Relaxed structures from a DFT study of these cases:
- the reaction OH* + PhSH → SPh* + H2O (PhSH = benzenethiol) on amorphous HfO2 with 6.7 OH per nm²
- the reaction PhSH → SPh* + H* (by S-H scission; PhSH = benzenethiol) on amorphous HfO2 with 6.7 OH per nm²
- benzenethiol adsorbed on amorphous HfO2 with 6.7 OH per nm²

They can include metastable forms and reference structures, such as a clean host or a free molecule. Learned potentials proposed many of the starting structures, and made any amorphous part.

A slab (C6H20Hf28O63S), relaxed in r2SCAN+rVV10 with the first 49 atoms held:
118
Lattice="11.0452 0 0 -0.3012 10.8186 0 0 0 32.5" pbc="T T F"
H 3.936 6.808 6
O 4.146 7.474 6.655
H 0.503 1.544 7.021
H 2.618 3.776 7.006
O 1.034 0.885 7.479
O 1.971 3.436 7.627
H 6.892 8.544 7.691
O 1.544 9.102 7.87
O 9.528 8.735 8.066
Hf 3.057 7.979 8.209
H 4.377 10.627 8.22
O 2.018 6.307 8.3
O 4.565 9.685 8.312
O 6.901 8.256 8.61
Hf -0.088 9.996 8.558
O 10.165 4.413 8.75
Hf 2.333 1.742 8.914
O 4.261 1.958 8.916
Hf 1.026 4.792 8.981
H 6.879 6.044 8.958
O 9.872 0.572 9.287
O 6.962 5.309 9.578
O 7.57 2.533 9.751
Hf 8.725 8.243 9.782
O 1.72 0.124 9.932
Hf 5.617 9.168 10.042
O 1.548 3.061 10.13
Hf 8.717 4.309 10.109
O 3.958 7.954 10.117
Hf 5.618 2.347 10.356
O 9.403 6.454 10.39
O 10.53 9.066 10.431
O 5.564 0.263 10.567
Hf 8.797 1.012 10.78
O 7.66 9.826 10.836
O 0.983 5.385 10.872
O 5.046 4.194 10.951
O 6.887 7.56 10.973
O 9.74 2.813 11.216
Hf 6.206 5.764 11.69
O 1.466 8.172 11.661
Hf 0.732 10.249 11.7
Hf -0.152 6.857 11.828
Hf 0.517 3.438 11.92
O 7.726 4.499 11.956
O 4.279 2.08 12.061
O 6.846 1.814 12.203
Hf 3.387 7.977 12.179
O 5.192 9.052 12.168
O 9.971 0.159 12.245
O 0.99 1.482 12.344
O 4.173 6.112 12.33
O 2.798 10.17 12.546
Hf 5.165 0.3 12.639
O 10.294 5.037 12.587
Hf 4.023 4.001 12.765
O 9.401 8.089 12.794
Hf 7.374 8.705 12.76
O 2.083 3.88 13.162
O 6.73 6.888 13.473
O 6.682 10.46 13.529
Hf 7.477 3.121 13.615
O 5.769 4.237 13.608
O 0.454 9.901 13.724
O 0.388 6.866 13.916
Hf 10.782 1.059 13.972
O 8.854 1.71 14.24
O -0.086 3.154 14.23
O 3.014 8.113 14.248
O 4.404 0.186 14.518
Hf 10.219 5.151 14.568
Hf 10.155 8.583 14.745
O 8.279 4.698 14.796
Hf 2.245 10.083 14.754
H 5.793 4.865 14.92
O 7.942 8.757 14.855
O 3.193 5.21 15.017
O 1.538 1.231 15.094
O 6.568 1.874 15.12
Hf 7.921 0.145 15.198
Hf 1.855 3.327 15.158
O 3.882 2.86 15.285
Hf 7.419 6.692 15.385
Hf 1.921 6.804 15.378
O 9.646 10.501 15.367
O 9.463 6.828 15.632
O 0.733 5.042 15.824
O 5.874 5.311 15.837
O 0.984 8.618 15.862
Hf 4.917 1.334 16.088
O 3.1 10.68 16.702
O 6.151 10.654 16.682
Hf 4.18 4.683 16.796
H 6.044 9.722 16.947
O 6.652 7.618 16.986
H 10.367 1.657 17.107
O 2.348 3.577 17.247
O 2.922 6.453 17.18
H 10.023 3.988 17.28
H 2.501 10.716 17.452
O 5.068 2.834 17.595
H 1.694 4.16 17.65
H 6.059 7.102 17.555
S 9.255 1.191 17.697
H 3.151 6.919 17.987
C 9.263 3.939 18.052
H 5.764 2.919 18.255
H 9.245 6.057 18.344
C 8.739 2.707 18.444
O 4.901 5.575 18.464
C 8.833 5.107 18.666
H 5.648 5.197 18.936
C 7.783 2.651 19.459
C 7.881 5.056 19.68
H 7.395 1.691 19.784
C 7.36 3.826 20.073
H 7.552 5.969 20.16
H 6.629 3.775 20.872

A slab (C6H20Hf28O63S), relaxed in r2SCAN+rVV10 with the first 49 atoms held:
118
Lattice="11.0452 0 0 -0.3012 10.8186 0 0 0 32.5" pbc="T T F"
H 3.936 6.808 6
O 4.146 7.474 6.655
H 0.503 1.544 7.021
H 2.618 3.776 7.006
O 1.034 0.885 7.479
O 1.971 3.436 7.627
H 6.892 8.544 7.691
O 1.544 9.102 7.87
O 9.528 8.735 8.066
Hf 3.057 7.979 8.209
H 4.377 10.627 8.22
O 2.018 6.307 8.3
O 4.565 9.685 8.312
O 6.901 8.256 8.61
Hf -0.088 9.996 8.558
O 10.165 4.413 8.75
Hf 2.333 1.742 8.914
O 4.261 1.958 8.916
Hf 1.026 4.792 8.981
H 6.879 6.044 8.958
O 9.872 0.572 9.287
O 6.962 5.309 9.578
O 7.57 2.533 9.751
Hf 8.725 8.243 9.782
O 1.72 0.124 9.932
Hf 5.617 9.168 10.042
O 1.548 3.061 10.13
Hf 8.717 4.309 10.109
O 3.958 7.954 10.117
Hf 5.618 2.347 10.356
O 9.403 6.454 10.39
O 10.53 9.066 10.431
O 5.564 0.263 10.567
Hf 8.797 1.012 10.78
O 7.66 9.826 10.836
O 0.983 5.385 10.872
O 5.046 4.194 10.951
O 6.887 7.56 10.973
O 9.74 2.813 11.216
Hf 6.206 5.764 11.69
O 1.466 8.172 11.661
Hf 0.732 10.249 11.7
Hf -0.152 6.857 11.828
Hf 0.517 3.438 11.92
O 7.726 4.499 11.956
O 4.279 2.08 12.061
O 6.846 1.814 12.203
Hf 3.387 7.977 12.179
O 5.192 9.052 12.168
O 9.978 0.167 12.247
O 0.997 1.49 12.347
O 4.181 6.12 12.342
O 2.792 10.184 12.547
Hf 5.154 0.295 12.632
O 10.289 5.044 12.603
Hf 4.042 3.972 12.816
O 9.408 8.103 12.796
Hf 7.382 8.704 12.751
O 2.079 3.963 13.149
O 6.75 6.893 13.473
O 6.695 10.468 13.503
Hf 7.497 3.138 13.57
O 5.815 4.296 13.598
O 0.451 9.911 13.729
O 0.395 6.877 13.92
Hf 10.786 1.066 13.985
O 8.856 1.726 14.223
O -0.067 3.156 14.212
O 3.009 8.122 14.244
O 4.451 0.105 14.527
Hf 10.25 5.156 14.589
Hf 10.155 8.611 14.75
Hf 2.249 10.09 14.759
O 8.305 4.677 14.855
H 5.823 4.877 14.92
O 7.94 8.773 14.852
O 3.891 2.835 14.979
O 1.556 1.232 15.077
O 6.564 1.912 15.075
Hf 1.872 3.323 15.116
O 3.239 5.257 15.058
Hf 7.91 0.161 15.161
Hf 7.443 6.712 15.384
Hf 1.922 6.818 15.376
O 9.624 10.532 15.388
O 9.48 6.845 15.614
O 0.779 5.033 15.811
O 5.91 5.317 15.848
O 0.99 8.638 15.866
Hf 4.878 1.41 16
H 8.123 3.512 16.488
O 3.092 10.77 16.699
O 6.175 10.773 16.677
Hf 4.205 4.801 16.829
O 6.742 7.586 17.029
H 6.039 9.871 17.011
O 2.514 3.491 17.159
O 2.934 6.529 17.195
H 2.76 0.087 17.41
S 8.339 2.656 17.522
O 5.108 2.93 17.494
H 6.144 7.099 17.619
H 1.815 3.87 17.711
H 6.013 2.993 17.844
H 8.575 5.523 17.937
H 3.095 7.012 18.009
C 9.567 3.649 18.331
C 9.44 5.037 18.375
O 4.926 5.677 18.506
H 10.758 1.952 18.9
C 10.655 3.03 18.944
C 10.419 5.805 18.988
H 10.324 6.884 18.982
H 5.555 5.217 19.067
C 0.561 3.805 19.601
C 0.457 5.193 19.609
H 1.4 3.321 20.088
H 1.216 5.79 20.099

A slab (C6H20Hf28O63S), relaxed in r2SCAN+rVV10 with the first 49 atoms held:
118
Lattice="11.0452 0 0 -0.3012 10.8186 0 0 0 32.5" pbc="T T F"
H 3.936 6.808 6
O 4.146 7.474 6.655
H 0.503 1.544 7.021
H 2.618 3.776 7.006
O 1.034 0.885 7.479
O 1.971 3.436 7.627
H 6.892 8.544 7.691
O 1.544 9.102 7.87
O 9.528 8.735 8.066
Hf 3.057 7.979 8.209
H 4.377 10.627 8.22
O 2.018 6.307 8.3
O 4.565 9.685 8.312
O 6.901 8.256 8.61
Hf -0.088 9.996 8.558
O 10.165 4.413 8.75
Hf 2.333 1.742 8.914
O 4.261 1.958 8.916
Hf 1.026 4.792 8.981
H 6.879 6.044 8.958
O 9.872 0.572 9.287
O 6.962 5.309 9.578
O 7.57 2.533 9.751
Hf 8.725 8.243 9.782
O 1.72 0.124 9.932
Hf 5.617 9.168 10.042
O 1.548 3.061 10.13
Hf 8.717 4.309 10.109
O 3.958 7.954 10.117
Hf 5.618 2.347 10.356
O 9.403 6.454 10.39
O 10.53 9.066 10.431
O 5.564 0.263 10.567
Hf 8.797 1.012 10.78
O 7.66 9.826 10.836
O 0.983 5.385 10.872
O 5.046 4.194 10.951
O 6.887 7.56 10.973
O 9.74 2.813 11.216
Hf 6.206 5.764 11.69
O 1.466 8.172 11.661
Hf 0.732 10.249 11.7
Hf -0.152 6.857 11.828
Hf 0.517 3.438 11.92
O 7.726 4.499 11.956
O 4.279 2.08 12.061
O 6.846 1.814 12.203
Hf 3.387 7.977 12.179
O 5.192 9.052 12.168
O 9.973 0.161 12.245
O 0.989 1.481 12.337
O 4.175 6.114 12.33
O 2.797 10.177 12.55
Hf 5.163 0.3 12.641
O 10.291 5.039 12.59
Hf 4.025 4.001 12.774
O 9.402 8.094 12.799
Hf 7.379 8.7 12.759
O 2.085 3.885 13.161
O 6.745 6.881 13.476
O 6.694 10.46 13.517
Hf 7.475 3.124 13.589
O 5.779 4.256 13.603
O 0.45 9.9 13.725
O 0.389 6.871 13.916
Hf 10.789 1.059 13.975
O 8.857 1.72 14.219
O -0.075 3.154 14.218
O 3.017 8.112 14.243
O 4.428 0.149 14.529
Hf 10.238 5.155 14.573
Hf 10.156 8.595 14.754
Hf 2.247 10.089 14.756
O 8.302 4.655 14.852
H 5.798 4.877 14.918
O 7.934 8.758 14.863
O 3.202 5.21 15.016
O 1.566 1.224 15.062
O 6.55 1.874 15.071
Hf 7.918 0.156 15.182
Hf 1.856 3.322 15.16
O 3.891 2.861 15.259
Hf 7.423 6.7 15.397
Hf 1.93 6.806 15.373
O 9.631 10.517 15.372
O 9.463 6.826 15.626
O 0.746 5.046 15.818
O 5.881 5.318 15.838
O 0.985 8.621 15.859
Hf 4.919 1.344 16.075
H 8.824 3.232 16.254
O 3.1 10.704 16.706
O 6.199 10.702 16.71
Hf 4.185 4.69 16.801
O 6.681 7.602 17.017
H 6.082 9.776 16.987
S 9.165 2.304 17.181
O 2.371 3.568 17.236
O 2.944 6.471 17.167
H 2.482 10.791 17.438
O 5.076 2.837 17.581
H 6.08 7.084 17.578
H 1.688 4.102 17.659
H 9.018 5.109 17.873
H 3.155 6.925 17.986
H 5.711 2.879 18.304
C 8.391 3.152 18.527
O 4.885 5.567 18.482
C 8.475 4.543 18.623
H 5.571 5.176 19.029
H 7.643 1.346 19.423
C 7.716 2.425 19.509
C 7.878 5.199 19.69
H 7.934 6.281 19.743
C 7.131 3.092 20.581
C 7.206 4.478 20.674
H 6.605 2.524 21.339
H 6.741 4.994 21.505

A slab (C6H20Hf28O63S), relaxed in r2SCAN+rVV10 with the first 49 atoms held:
118
Lattice="11.0452 0 0 -0.3012 10.8186 0 0 0 32.5" pbc="T T F"
H 3.936 6.808 6
O 4.146 7.474 6.655
H 0.503 1.544 7.021
H 2.618 3.776 7.006
O 1.034 0.885 7.479
O 1.971 3.436 7.627
H 6.892 8.544 7.691
O 1.544 9.102 7.87
O 9.528 8.735 8.066
Hf 3.057 7.979 8.209
H 4.377 10.627 8.22
O 2.018 6.307 8.3
O 4.565 9.685 8.312
O 6.901 8.256 8.61
Hf -0.088 9.996 8.558
O 10.165 4.413 8.75
Hf 2.333 1.742 8.914
O 4.261 1.958 8.916
Hf 1.026 4.792 8.981
H 6.879 6.044 8.958
O 9.872 0.572 9.287
O 6.962 5.309 9.578
O 7.57 2.533 9.751
Hf 8.725 8.243 9.782
O 1.72 0.124 9.932
Hf 5.617 9.168 10.042
O 1.548 3.061 10.13
Hf 8.717 4.309 10.109
O 3.958 7.954 10.117
Hf 5.618 2.347 10.356
O 9.403 6.454 10.39
O 10.53 9.066 10.431
O 5.564 0.263 10.567
Hf 8.797 1.012 10.78
O 7.66 9.826 10.836
O 0.983 5.385 10.872
O 5.046 4.194 10.951
O 6.887 7.56 10.973
O 9.74 2.813 11.216
Hf 6.206 5.764 11.69
O 1.466 8.172 11.661
Hf 0.732 10.249 11.7
Hf -0.152 6.857 11.828
Hf 0.517 3.438 11.92
O 7.726 4.499 11.956
O 4.279 2.08 12.061
O 6.846 1.814 12.203
Hf 3.387 7.977 12.179
O 5.192 9.052 12.168
O 9.983 0.154 12.239
O 0.992 1.482 12.339
O 4.172 6.113 12.329
Hf 5.165 0.3 12.638
O 10.294 5.038 12.589
O 2.799 10.175 12.554
Hf 4.024 4 12.767
O 9.402 8.09 12.797
Hf 7.377 8.703 12.758
O 2.085 3.88 13.165
O 6.736 6.887 13.473
O 6.684 10.458 13.522
Hf 7.482 3.127 13.604
O 5.773 4.248 13.605
O 0.454 9.9 13.726
O 0.388 6.868 13.918
Hf 10.792 1.06 13.971
O 8.855 1.703 14.183
O -0.078 3.151 14.22
O 3.015 8.111 14.246
O 4.426 0.172 14.527
Hf 10.227 5.148 14.572
Hf 10.157 8.588 14.748
O 8.288 4.687 14.819
Hf 2.252 10.091 14.754
H 5.79 4.877 14.915
O 7.945 8.761 14.857
O 3.192 5.209 15.02
O 1.567 1.223 15.069
O 6.577 1.884 15.11
Hf 7.926 0.159 15.178
Hf 1.854 3.322 15.163
O 3.892 2.864 15.282
Hf 7.427 6.692 15.386
Hf 1.922 6.806 15.376
O 9.644 10.515 15.382
O 9.468 6.828 15.631
O 0.735 5.04 15.827
O 5.872 5.323 15.834
O 0.985 8.622 15.864
Hf 4.927 1.345 16.084
O 3.113 10.694 16.708
O 6.2 10.686 16.705
Hf 4.181 4.689 16.798
O 6.694 7.595 17.017
H 6.081 9.755 16.965
O 2.36 3.576 17.245
O 2.934 6.465 17.173
S 9.401 1.77 17.291
H 2.501 10.765 17.445
O 5.068 2.837 17.598
H 1.682 4.133 17.645
H 9.346 4.592 17.6
H 6.079 7.083 17.567
H 3.16 6.926 17.984
H 9.641 0.721 18.094
H 5.697 2.878 18.325
C 8.719 4.168 18.377
C 8.57 2.786 18.48
O 4.892 5.579 18.474
H 5.6 5.173 18.98
H 8.195 6.077 19.188
C 8.085 5.003 19.287
H 7.637 1.167 19.549
C 7.774 2.24 19.489
C 7.317 4.463 20.315
C 7.162 3.082 20.411
H 6.839 5.114 21.037
H 6.556 2.657 21.202

A slab (C6H20Hf28O63S), relaxed in r2SCAN+rVV10 with the first 49 atoms held:
118
Lattice="11.0452 0 0 -0.3012 10.8186 0 0 0 32.5" pbc="T T F"
H 3.936 6.808 6
O 4.146 7.474 6.655
H 0.503 1.544 7.021
H 2.618 3.776 7.006
O 1.034 0.885 7.479
O 1.971 3.436 7.627
H 6.892 8.544 7.691
O 1.544 9.102 7.87
O 9.528 8.735 8.066
Hf 3.057 7.979 8.209
H 4.377 10.627 8.22
O 2.018 6.307 8.3
O 4.565 9.685 8.312
O 6.901 8.256 8.61
Hf -0.088 9.996 8.558
O 10.165 4.413 8.75
Hf 2.333 1.742 8.914
O 4.261 1.958 8.916
Hf 1.026 4.792 8.981
H 6.879 6.044 8.958
O 9.872 0.572 9.287
O 6.962 5.309 9.578
O 7.57 2.533 9.751
Hf 8.725 8.243 9.782
O 1.72 0.124 9.932
Hf 5.617 9.168 10.042
O 1.548 3.061 10.13
Hf 8.717 4.309 10.109
O 3.958 7.954 10.117
Hf 5.618 2.347 10.356
O 9.403 6.454 10.39
O 10.53 9.066 10.431
O 5.564 0.263 10.567
Hf 8.797 1.012 10.78
O 7.66 9.826 10.836
O 0.983 5.385 10.872
O 5.046 4.194 10.951
O 6.887 7.56 10.973
O 9.74 2.813 11.216
Hf 6.206 5.764 11.69
O 1.466 8.172 11.661
Hf 0.732 10.249 11.7
Hf -0.152 6.857 11.828
Hf 0.517 3.438 11.92
O 7.726 4.499 11.956
O 4.279 2.08 12.061
O 6.846 1.814 12.203
Hf 3.387 7.977 12.179
O 5.192 9.052 12.168
O 9.982 0.166 12.243
O 0.999 1.492 12.349
O 4.182 6.122 12.344
O 2.79 10.184 12.548
Hf 5.158 0.296 12.632
O 10.287 5.044 12.6
Hf 4.043 3.967 12.822
O 9.407 8.102 12.799
Hf 7.382 8.706 12.753
O 2.077 3.974 13.149
O 6.755 6.894 13.476
O 6.696 10.468 13.51
Hf 7.496 3.14 13.569
O 5.818 4.304 13.6
O 0.448 9.909 13.73
O 0.39 6.88 13.922
Hf 10.783 1.065 13.983
O 8.854 1.723 14.209
O -0.069 3.156 14.211
O 3.009 8.122 14.245
O 4.449 0.101 14.525
Hf 10.251 5.157 14.584
Hf 10.154 8.61 14.753
Hf 2.247 10.089 14.757
O 3.89 2.83 14.944
O 8.311 4.669 14.864
H 5.827 4.876 14.928
O 7.944 8.773 14.855
O 1.551 1.232 15.077
O 6.56 1.916 15.073
Hf 1.871 3.32 15.111
O 3.245 5.259 15.067
Hf 7.91 0.169 15.171
Hf 7.439 6.719 15.388
Hf 1.923 6.817 15.374
O 9.625 10.533 15.39
O 9.477 6.84 15.629
O 0.784 5.033 15.8
O 5.914 5.317 15.856
O 0.989 8.636 15.867
Hf 4.867 1.415 15.99
H 8.25 3.478 16.465
O 3.079 10.782 16.698
O 6.148 10.761 16.661
Hf 4.205 4.811 16.836
O 6.704 7.62 17.005
H 6.005 9.852 16.971
O 2.544 3.461 17.142
O 2.916 6.528 17.204
H 2.734 0.124 17.39
S 8.359 2.517 17.422
O 5.126 2.941 17.481
H 6.123 7.13 17.607
H 6.04 3.002 17.803
H 1.874 3.756 17.774
H 9.207 5.275 17.855
H 3.087 7.021 18.01
C 9.727 3.227 18.295
C 9.897 4.61 18.363
O 4.912 5.689 18.516
H 10.499 1.306 18.878
C 10.622 2.381 18.951
C -0.082 5.142 19.073
H 5.554 5.237 19.068
H 0.056 6.216 19.093
C 0.623 2.924 19.687
C 0.802 4.304 19.747
H 1.316 2.265 20.196
H 1.631 4.722 20.306

A slab (C6H20Hf28O63S), relaxed in r2SCAN+rVV10 with the first 49 atoms held:
118
Lattice="11.0452 0 0 -0.3012 10.8186 0 0 0 32.5" pbc="T T F"
H 3.936 6.808 6
O 4.146 7.474 6.655
H 0.503 1.544 7.021
H 2.618 3.776 7.006
O 1.034 0.885 7.479
O 1.971 3.436 7.627
H 6.892 8.544 7.691
O 1.544 9.102 7.87
O 9.528 8.735 8.066
Hf 3.057 7.979 8.209
H 4.377 10.627 8.22
O 2.018 6.307 8.3
O 4.565 9.685 8.312
O 6.901 8.256 8.61
Hf -0.088 9.996 8.558
O 10.165 4.413 8.75
Hf 2.333 1.742 8.914
O 4.261 1.958 8.916
Hf 1.026 4.792 8.981
H 6.879 6.044 8.958
O 9.872 0.572 9.287
O 6.962 5.309 9.578
O 7.57 2.533 9.751
Hf 8.725 8.243 9.782
O 1.72 0.124 9.932
Hf 5.617 9.168 10.042
O 1.548 3.061 10.13
Hf 8.717 4.309 10.109
O 3.958 7.954 10.117
Hf 5.618 2.347 10.356
O 9.403 6.454 10.39
O 10.53 9.066 10.431
O 5.564 0.263 10.567
Hf 8.797 1.012 10.78
O 7.66 9.826 10.836
O 0.983 5.385 10.872
O 5.046 4.194 10.951
O 6.887 7.56 10.973
O 9.74 2.813 11.216
Hf 6.206 5.764 11.69
O 1.466 8.172 11.661
Hf 0.732 10.249 11.7
Hf -0.152 6.857 11.828
Hf 0.517 3.438 11.92
O 7.726 4.499 11.956
O 4.279 2.08 12.061
O 6.846 1.814 12.203
Hf 3.387 7.977 12.179
O 5.192 9.052 12.168
O 9.951 0.163 12.267
O 0.978 1.477 12.337
O 4.172 6.113 12.33
O 2.795 10.182 12.546
Hf 5.149 0.3 12.633
O 10.3 5.04 12.597
Hf 7.382 8.697 12.741
Hf 4.027 4.003 12.774
O 9.404 8.09 12.786
O 2.088 3.874 13.164
O 6.729 6.89 13.466
O 6.689 10.459 13.484
Hf 7.48 3.122 13.608
O 5.778 4.245 13.609
O 0.448 9.907 13.73
O 0.386 6.878 13.92
Hf 10.789 1.064 13.986
O -0.074 3.154 14.222
O 3.012 8.116 14.241
O 8.86 1.72 14.274
O 4.442 0.137 14.531
Hf 10.23 5.149 14.583
Hf 10.159 8.586 14.745
O 8.28 4.703 14.791
O 7.946 8.767 14.831
Hf 2.252 10.091 14.767
H 5.807 4.863 14.925
O 3.215 5.213 15.016
Hf 7.901 0.124 15.139
O 1.559 1.225 15.073
O 6.562 1.861 15.085
Hf 1.859 3.329 15.168
O 3.9 2.859 15.272
Hf 7.422 6.696 15.373
Hf 1.933 6.802 15.378
O 9.635 10.516 15.418
O 9.462 6.835 15.623
O 0.765 5.054 15.804
O 5.895 5.307 15.844
O 0.984 8.626 15.866
Hf 4.915 1.336 16.083
O 3.093 10.727 16.708
O 6.242 10.713 16.713
Hf 4.194 4.692 16.805
H 9.599 1.6 16.889
H 8.643 3.857 17.036
O 6.666 7.631 16.969
H 6.148 9.792 17.022
O 2.394 3.57 17.233
O 2.969 6.477 17.166
H -0.283 10.695 17.302
H 2.731 0.071 17.398
O 5.091 2.831 17.587
H 6.076 7.132 17.555
C 9.944 2.28 17.656
C 9.415 3.562 17.741
H 1.704 4.036 17.722
H 3.162 6.94 17.985
H 5.648 2.851 18.366
S 0.558 0.228 18.489
C 10.933 1.858 18.546
O 4.916 5.557 18.489
C 9.877 4.45 18.706
H 9.485 5.458 18.756
H 5.614 5.201 19.04
C 0.342 2.745 19.525
C 10.863 4.031 19.596
H 1.118 2.435 20.215
H 0.19 4.712 20.352

A slab (C6H18Hf28O62S), relaxed in r2SCAN+rVV10 with the first 49 atoms held:
115
Lattice="11.0452 0 0 -0.3012 10.8186 0 0 0 32.5" pbc="T T F"
H 3.936 6.808 6
O 4.147 7.473 6.655
H 0.503 1.544 7.021
H 2.618 3.776 7.005
O 1.034 0.885 7.479
O 1.971 3.436 7.627
H 6.892 8.544 7.691
O 1.544 9.102 7.869
O 9.528 8.735 8.066
Hf 3.057 7.979 8.209
H 4.377 10.627 8.22
O 2.018 6.307 8.3
O 4.565 9.685 8.312
O 6.901 8.257 8.61
Hf -0.088 9.996 8.559
O 10.165 4.413 8.75
Hf 2.333 1.742 8.914
O 4.261 1.958 8.916
Hf 1.026 4.792 8.981
H 6.879 6.044 8.958
O 9.872 0.572 9.287
O 6.962 5.309 9.578
O 7.571 2.533 9.751
Hf 8.725 8.243 9.782
O 1.72 0.124 9.932
Hf 5.617 9.168 10.042
O 1.548 3.061 10.13
Hf 8.717 4.309 10.109
O 3.958 7.954 10.117
Hf 5.618 2.347 10.356
O 9.403 6.454 10.389
O 10.53 9.066 10.431
O 5.564 0.263 10.567
Hf 8.797 1.012 10.78
O 7.66 9.826 10.836
O 0.983 5.385 10.872
O 5.046 4.194 10.951
O 6.887 7.56 10.973
O 9.74 2.813 11.216
Hf 6.206 5.764 11.69
O 1.466 8.172 11.661
Hf 0.733 10.249 11.7
Hf -0.152 6.857 11.828
Hf 0.517 3.438 11.92
O 7.726 4.499 11.956
O 4.279 2.079 12.061
O 6.846 1.814 12.203
Hf 3.387 7.977 12.179
O 5.192 9.052 12.168
O 9.974 0.157 12.252
O 0.986 1.478 12.338
O 4.166 6.114 12.322
Hf 5.185 0.304 12.633
O 10.308 5.046 12.613
O 2.805 10.173 12.567
Hf 4.01 4 12.733
O 9.422 8.109 12.784
Hf 7.383 8.667 12.769
O 2.083 3.831 13.161
O 6.794 6.852 13.48
O 6.685 10.445 13.511
Hf 7.492 3.142 13.619
O 5.752 4.252 13.59
O 0.468 9.909 13.738
O 0.423 6.885 13.914
Hf 10.778 1.057 13.98
O 8.85 1.709 14.223
O 10.952 3.147 14.236
O 3.025 8.108 14.249
O 4.417 0.236 14.524
Hf 10.176 5.166 14.6
Hf 10.149 8.615 14.746
Hf 2.269 10.102 14.747
O 8.275 4.647 14.8
H 5.778 4.945 14.764
O 3.166 5.187 14.936
O 7.991 8.803 14.851
O 1.566 1.23 15.077
O 6.569 1.901 15.106
Hf 1.796 3.304 15.145
Hf 7.92 0.137 15.153
O 3.882 2.876 15.317
Hf 1.897 6.833 15.356
O 9.648 10.547 15.401
Hf 7.353 6.79 15.526
O 9.445 6.867 15.534
O 5.804 5.375 15.731
O 0.736 5.065 15.827
O 1.027 8.61 15.887
Hf 4.975 1.309 16.115
O 5.956 8.112 16.258
Hf 4.176 4.588 16.547
H 5.157 7.698 16.602
H 6.015 9.684 16.68
O 3.126 10.687 16.708
O 6.189 10.684 16.657
O 2.364 3.596 17.229
O 3.193 6.414 17.151
H 2.521 10.72 17.454
O 5.175 2.948 17.554
H 1.692 4.153 17.637
H 6.018 3.133 17.986
S 7.614 5.911 17.984
H 3.136 6.843 18.009
H 10.355 6.803 18.064
C 9.741 7.617 18.434
C 8.355 7.427 18.526
H 0.341 8.964 18.662
C 10.316 8.834 18.776
C 7.573 8.487 19
H 6.501 8.356 19.069
C 9.527 9.884 19.231
C 8.154 9.701 19.348
H 10.278 0.016 19.493
H 7.525 10.509 19.705

A slab (C6H18Hf28O62S), relaxed in r2SCAN+rVV10 with the first 49 atoms held:
115
Lattice="11.0452 0 0 -0.3012 10.8186 0 0 0 32.5" pbc="T T F"
H 3.936 6.808 6
O 4.146 7.474 6.655
H 0.503 1.544 7.021
H 2.618 3.776 7.005
O 1.034 0.885 7.479
O 1.971 3.436 7.627
H 6.892 8.544 7.691
O 1.544 9.102 7.87
O 9.528 8.735 8.066
Hf 3.057 7.979 8.209
H 4.377 10.627 8.22
O 2.018 6.307 8.3
O 4.565 9.685 8.312
O 6.901 8.256 8.61
Hf -0.088 9.996 8.558
O 10.165 4.413 8.75
Hf 2.333 1.742 8.914
O 4.261 1.958 8.916
Hf 1.026 4.792 8.981
H 6.879 6.044 8.958
O 9.872 0.572 9.287
O 6.962 5.309 9.578
O 7.57 2.533 9.751
Hf 8.725 8.243 9.782
O 1.72 0.124 9.932
Hf 5.617 9.168 10.042
O 1.548 3.061 10.13
Hf 8.717 4.309 10.109
O 3.958 7.954 10.117
Hf 5.618 2.347 10.356
O 9.403 6.454 10.39
O 10.53 9.066 10.431
O 5.564 0.263 10.567
Hf 8.797 1.012 10.78
O 7.66 9.826 10.836
O 0.983 5.385 10.872
O 5.046 4.194 10.951
O 6.887 7.56 10.973
O 9.74 2.813 11.216
Hf 6.206 5.764 11.69
O 1.466 8.172 11.661
Hf 0.732 10.249 11.7
Hf -0.152 6.857 11.828
Hf 0.517 3.438 11.92
O 7.726 4.499 11.956
O 4.279 2.08 12.061
O 6.846 1.814 12.203
Hf 3.387 7.977 12.179
O 5.192 9.052 12.168
O 9.935 0.156 12.274
O 0.962 1.465 12.338
O 4.167 6.117 12.316
Hf 5.182 0.312 12.648
O 10.303 5.04 12.599
O 2.794 10.173 12.564
Hf 4.017 4.007 12.76
O 9.42 8.102 12.799
Hf 7.383 8.673 12.766
O 2.086 3.798 13.151
O 6.795 6.854 13.472
O 6.687 10.432 13.519
Hf 7.481 3.136 13.609
O 5.765 4.296 13.611
O 0.453 9.901 13.732
O 0.437 6.856 13.902
Hf 10.75 1.049 13.985
O 10.952 3.145 14.218
O 8.849 1.748 14.294
O 3.031 8.103 14.254
O 4.415 0.184 14.533
Hf 10.227 5.15 14.582
Hf 10.16 8.615 14.745
Hf 2.261 10.092 14.748
O 8.272 4.734 14.766
H 5.784 5.004 14.797
O 3.201 5.183 14.868
O 7.966 8.742 14.891
O 6.504 1.908 14.992
O 1.536 1.208 15.082
Hf 1.81 3.261 15.136
Hf 7.882 0.142 15.183
O 3.874 2.846 15.279
Hf 1.918 6.807 15.357
O 9.627 10.521 15.405
Hf 7.47 6.696 15.451
O 9.512 6.848 15.564
O 0.779 5.041 15.801
O 5.809 5.44 15.77
O 1.014 8.592 15.872
Hf 5.042 1.221 16.146
O 5.87 8.048 16.294
Hf 4.18 4.522 16.484
H 5.947 9.018 16.513
O 6.219 10.733 16.635
H 5.05 7.694 16.664
O 3.106 10.662 16.704
O 3.243 6.394 17.119
O 2.391 3.585 17.216
O 5.246 2.941 17.493
H 2.513 10.669 17.46
H 1.72 4.111 17.674
H 6.121 3.183 17.827
S 7.708 5.826 17.934
H 2.852 6.54 17.989
H 9.704 7.949 18.159
C 9.376 5.851 18.49
C 10.143 7.024 18.512
H 9.389 3.756 18.959
C 9.967 4.673 18.971
C 0.395 7.022 19.008
H 0.95 7.955 19.03
C 0.215 4.673 19.478
C 0.962 5.849 19.505
H 0.634 3.754 19.874
H 1.95 5.856 19.956
